Relaxed structures: Pnma Sr2Sn(001) on Fd-3m Si(100)

2 cells of Sr2Sn(001) on 6 of Si(100), with [010] along [001]; the film is strained by +1.5% and −2.9% in the plane and +0.5% along its normal. The learned potential PET-MAD placed the film on the substrate, for up to three pairs of terminations. DFT then relaxed up to 6 Å on each side of the interface, with the rest of the substrate held and the rest of the film rigid, and the same atoms of each slab alone.

The strained slab of Pnma Sr2Sn(001) alone (20 Sn and 40 Sr atoms), relaxed in r2SCAN+rVV10:
60
Lattice="3.8403 3.8403 0 -11.5209 11.5209 0 0 0 38.4" pbc="T T F"
Sr -3.288 6.169 7.38
Sr -9.048 11.93 7.38
Sn -0.181 6.903 8.149
Sn -5.942 12.664 8.149
Sr 2.17 4.551 8.214
Sr -3.59 10.311 8.214
Sr -1.449 4.33 9.87
Sr -7.209 10.091 9.87
Sn 0.91 1.971 10.053
Sn -4.851 7.731 10.053
Sr -1.456 8.177 10.958
Sr -7.217 13.938 10.958
Sr 1.439 5.283 12.271
Sr -4.321 11.044 12.271
Sn -2.019 4.903 13.076
Sn -7.779 10.663 13.076
Sr 1.359 1.524 13.382
Sr -4.401 7.284 13.382
Sr -0.63 7.355 14.887
Sr -6.39 13.115 14.887
Sn 2.748 3.977 15.193
Sn -3.012 9.737 15.193
Sr -0.712 3.591 16.002
Sr -6.473 9.352 16.002
Sr -3.588 6.471 17.335
Sr -9.348 12.231 17.335
Sn -0.128 6.853 18.139
Sn -5.889 12.613 18.139
Sr 2.254 4.474 18.446
Sr -3.506 10.235 18.446
Sr -1.519 4.404 19.955
Sr -7.279 10.164 19.955
Sn 0.865 2.023 20.258
Sn -4.895 7.784 20.258
Sr -1.438 8.164 21.065
Sr -7.199 13.924 21.065
Sr 1.439 5.283 22.403
Sr -4.321 11.044 22.403
Sn -2.019 4.903 23.209
Sn -7.779 10.663 23.209
Sr 1.359 1.524 23.514
Sr -4.401 7.284 23.514
Sr -0.63 7.355 25.019
Sr -6.39 13.115 25.019
Sn 2.748 3.977 25.325
Sn -3.012 9.737 25.325
Sr -0.712 3.591 26.134
Sr -6.473 9.352 26.134
Sr -3.562 6.447 27.436
Sr -9.323 12.208 27.436
Sn -0.161 6.89 28.333
Sn -5.922 12.65 28.333
Sr 2.177 4.545 28.543
Sr -3.583 10.306 28.543
Sn 0.913 1.971 30.228
Sr -1.428 4.311 30.228
Sn -4.848 7.731 30.228
Sr -7.188 10.072 30.228
Sr -1.72 8.447 31.02
Sr -7.481 14.208 31.02
